Relaxed structures from a DFT study of InCl3 adsorbed on Ir(111), with a quarter layer of O in fcc hollows (2×2)

They can include metastable forms and reference structures, such as a clean host or a free molecule. Learned potentials proposed many of the starting structures, and made any amorphous part.

A slab (Cl3InIr64O4), relaxed in r2SCAN+rVV10 with the first 32 atoms held:
72
Lattice="10.8437 0 0 -5.4218 9.3909 0 0 0 29" pbc="T T F"
Ir 0 1.565 5
Ir 2.711 1.565 5
Ir 5.422 1.565 5
Ir 8.133 1.565 5
Ir -1.355 3.913 5
Ir 1.355 3.913 5
Ir 4.066 3.913 5
Ir 6.777 3.913 5
Ir -2.711 6.261 5
Ir 0 6.261 5
Ir 2.711 6.261 5
Ir 5.422 6.261 5
Ir -4.066 8.608 5
Ir -1.355 8.608 5
Ir 1.355 8.608 5
Ir 4.066 8.608 5
Ir 1.355 0.783 7.213
Ir 4.066 0.783 7.213
Ir 6.777 0.783 7.213
Ir 9.488 0.783 7.213
Ir 0 3.13 7.213
Ir 2.711 3.13 7.213
Ir 5.422 3.13 7.213
Ir 8.133 3.13 7.213
Ir -1.355 5.478 7.213
Ir 1.355 5.478 7.213
Ir 4.066 5.478 7.213
Ir 6.777 5.478 7.213
Ir -2.711 7.826 7.213
Ir 0 7.826 7.213
Ir 2.711 7.826 7.213
Ir 5.422 7.826 7.213
Ir -1.347 2.35 9.375
Ir 1.367 2.343 9.413
Ir 4.063 2.353 9.424
Ir 6.803 2.36 9.373
Ir -2.702 4.692 9.376
Ir 0.008 4.694 9.386
Ir 2.722 4.688 9.402
Ir 5.414 4.687 9.402
Ir -4.065 7.042 9.379
Ir -1.349 7.049 9.406
Ir 4.063 7.039 9.394
Ir 1.359 7.052 9.408
Ir -5.417 9.385 9.377
Ir -2.709 9.387 9.369
Ir 0.005 9.38 9.415
Ir 2.7 9.385 9.404
Ir 5.491 1.605 11.523
Ir -4.073 8.601 11.538
Ir 2.689 1.526 11.607
Ir 0.032 1.594 11.629
Ir 8.12 1.609 11.615
Ir 1.351 3.824 11.626
Ir -1.339 3.918 11.566
Ir 4.074 3.889 11.646
Ir 6.816 3.88 11.613
Ir -2.666 6.267 11.63
Ir -0.082 6.304 11.625
Ir 2.782 6.302 11.625
Ir 5.37 6.295 11.63
Ir -1.41 8.6 11.619
Ir 1.337 8.62 11.648
Ir 4.071 8.555 11.627
O 1.353 5.48 12.793
O 9.494 0.771 12.857
O 6.768 5.49 12.855
O 3.314 0.35 13.192
Cl 3.998 3.87 14.007
Cl 1.281 8.585 14.009
In 5.055 1.359 14.117
Cl 5.06 1.366 16.424

A slab (Cl3InIr64O4), relaxed in rev-vdW-DF2 with the first 32 atoms held:
72
Lattice="10.9141 0 0 -5.4571 9.4519 0 0 0 29.1885" pbc="T T F"
Ir 0 1.575 5.033
Ir 2.729 1.575 5.033
Ir 5.457 1.575 5.033
Ir 8.186 1.575 5.033
Ir -1.364 3.938 5.033
Ir 1.364 3.938 5.033
Ir 4.092 3.938 5.033
Ir 6.821 3.938 5.033
Ir -2.729 6.302 5.033
Ir 0 6.302 5.033
Ir 2.729 6.302 5.033
Ir 5.457 6.302 5.033
Ir -4.092 8.664 5.033
Ir -1.364 8.664 5.033
Ir 1.364 8.664 5.033
Ir 4.092 8.664 5.033
Ir 1.364 0.788 7.26
Ir 4.092 0.788 7.26
Ir 6.821 0.788 7.26
Ir 9.55 0.788 7.26
Ir 0 3.15 7.26
Ir 2.729 3.15 7.26
Ir 5.457 3.15 7.26
Ir 8.186 3.15 7.26
Ir -1.364 5.514 7.26
Ir 1.364 5.514 7.26
Ir 4.092 5.514 7.26
Ir 6.821 5.514 7.26
Ir -2.729 7.877 7.26
Ir 0 7.877 7.26
Ir 2.729 7.877 7.26
Ir 5.457 7.877 7.26
Ir 0.006 -0.001 9.435
Ir 2.727 -0.001 9.438
Ir -4.09 7.093 9.436
Ir 1.368 7.088 9.44
Ir 0.006 9.45 9.435
Ir 2.727 9.45 9.437
Ir -1.367 2.372 9.469
Ir 1.366 2.364 9.46
Ir 4.096 2.371 9.47
Ir 6.823 2.364 9.482
Ir -2.719 4.721 9.453
Ir -0.008 4.715 9.469
Ir 2.741 4.715 9.463
Ir 5.451 4.721 9.459
Ir -1.36 7.085 9.458
Ir 4.094 7.085 9.457
Ir 1.365 8.642 11.635
Ir -4.091 8.664 11.626
Ir 0.056 1.589 11.698
Ir 2.666 1.592 11.701
Ir 5.494 1.556 11.702
Ir 8.153 1.558 11.701
Ir -1.368 3.938 11.725
Ir 1.363 3.868 11.696
Ir 4.101 3.936 11.724
Ir 6.821 3.906 11.663
Ir -0.056 6.34 11.694
Ir 2.784 6.342 11.698
Ir -2.673 6.358 11.694
Ir 5.399 6.359 11.692
Ir -1.362 8.607 11.702
Ir 4.092 8.607 11.703
O 4.048 0.76 12.944
O 9.591 0.759 12.948
O 1.364 5.515 12.91
O 6.82 5.591 12.915
In 6.811 2.644 14.041
Cl -1.556 3.899 14.102
Cl 4.267 3.897 14.104
Cl 6.815 1.812 16.202

A slab (Cl3InIr64O4), relaxed in vdW-DF2 with the first 32 atoms held:
72
Lattice="11.2731 0 0 -5.6365 9.7628 0 0 0 30.1484" pbc="T T F"
Ir 0 1.627 5.198
Ir 2.818 1.627 5.198
Ir 5.637 1.627 5.198
Ir 8.455 1.627 5.198
Ir -1.409 4.068 5.198
Ir 1.409 4.068 5.198
Ir 4.227 4.068 5.198
Ir 7.045 4.068 5.198
Ir -2.818 6.509 5.198
Ir 0 6.509 5.198
Ir 2.818 6.509 5.198
Ir 5.637 6.509 5.198
Ir -4.227 8.949 5.198
Ir -1.409 8.949 5.198
Ir 1.409 8.949 5.198
Ir 4.227 8.949 5.198
Ir 1.409 0.814 7.499
Ir 4.227 0.814 7.499
Ir 7.045 0.814 7.499
Ir 9.864 0.814 7.499
Ir 0 3.254 7.499
Ir 2.818 3.254 7.499
Ir 5.637 3.254 7.499
Ir 8.455 3.254 7.499
Ir -1.409 5.695 7.499
Ir 1.409 5.695 7.499
Ir 4.227 5.695 7.499
Ir 7.045 5.695 7.499
Ir -2.818 8.136 7.499
Ir 0 8.136 7.499
Ir 2.818 8.136 7.499
Ir 5.637 8.136 7.499
Ir 0.008 0 9.731
Ir 2.816 0.001 9.735
Ir 5.644 0.002 9.732
Ir 8.452 0.003 9.734
Ir -4.227 7.324 9.736
Ir 1.411 7.319 9.738
Ir 1.408 2.446 9.762
Ir 7.045 2.441 9.773
Ir -1.414 2.454 9.773
Ir 4.23 2.453 9.775
Ir -0.01 4.871 9.778
Ir 2.833 4.869 9.769
Ir 5.638 4.873 9.779
Ir 8.458 4.872 9.77
Ir -1.408 7.317 9.76
Ir 4.226 7.317 9.759
Ir -4.225 8.947 11.995
Ir 1.411 8.919 12.005
Ir 5.707 1.604 12.091
Ir 8.385 1.609 12.09
Ir 0.087 1.651 12.102
Ir 2.718 1.654 12.106
Ir 1.408 3.931 12.092
Ir 7.047 3.945 12.076
Ir -1.411 4.07 12.111
Ir 4.236 4.067 12.109
Ir -2.715 6.605 12.09
Ir -0.105 6.586 12.089
Ir 2.919 6.585 12.096
Ir 5.527 6.608 12.088
Ir -1.402 8.866 12.106
Ir 4.223 8.867 12.108
O 1.408 5.691 13.19
O 7.043 5.766 13.18
O 4.188 0.794 13.285
O 9.895 0.794 13.292
In 7.039 2.846 14.589
Cl -1.557 4.062 14.576
Cl 4.362 4.055 14.576
Cl 7.041 1.884 16.757
